Relaxed crystal structures

Sr3La(CN2)2F5 (Cm), relaxed in r2SCAN:
{"group": "Cm", "cell": {"a": 6.573, "b": 11.541, "c": 6.548, "beta": 119.81}, "sites": [["Sr", "2a", 0, 0, 0], ["Sr", "4b", 0.1735, 0.3418, 0.3314], ["La", "2a", 0.3319, 0, 0.6646], ["C", "4b", 0.1861, 0.2486, 0.8235], ["N", "4b", 0.1132, 0.3363, 0.7015], ["N", "4b", 0.2604, 0.1604, 0.9427], ["F", "2a", 0.4129, 0, 0.3367], ["F", "2a", 0.6592, 0, 0.0682], ["F", "2a", 0.924, 0, 0.5884], ["F", "4b", 0.061, 0.1383, 0.336]]}

ThNF (R-3m), relaxed in r2SCAN:
{"group": "R-3m", "cell": {"a": 4.008, "c": 20.323}, "sites": [["Th", "6c", 0, 0, 0.2387], ["N", "6c", 0, 0, 0.1223], ["F", "6c", 0, 0, 0.3681]]}

LiPr2(CN2)2F3 (C2/c), relaxed in r2SCAN:
{"group": "C2/c", "cell": {"a": 11.631, "b": 6.591, "c": 8.531, "beta": 115.26}, "sites": [["Li", "4e", 0, 0.0947, 0.25], ["Pr", "8f", 0.2133, 0.4953, 0.3322], ["C", "8f", 0.0241, 0.2504, 0.9528], ["N", "8f", 0.086, 0.2017, 0.6331], ["N", "8f", 0.1364, 0.2997, 0.0362], ["F", "4e", 0, 0.3929, 0.25], ["F", "8f", 0.1862, 0.1227, 0.3654]]}

KNF5 (P-1), relaxed in r2SCAN:
{"group": "P-1", "cell": {"a": 5.058, "b": 5.077, "c": 9.609, "alpha": 101.41, "beta": 91.88, "gamma": 90.13}, "sites": [["K", "1a", 0, 0, 0], ["K", "1e", 0.5, 0.5, 0], ["N", "2i", 0.2402, 0.6924, 0.3828], ["F", "2i", 0.0057, 0.5374, 0.1039], ["F", "2i", 0.1582, 0.9397, 0.3598], ["F", "2i", 0.3225, 0.7538, 0.5239], ["F", "2i", 0.4806, 0.6652, 0.316], ["F", "2i", 0.494, 0.9603, 0.8961]]}
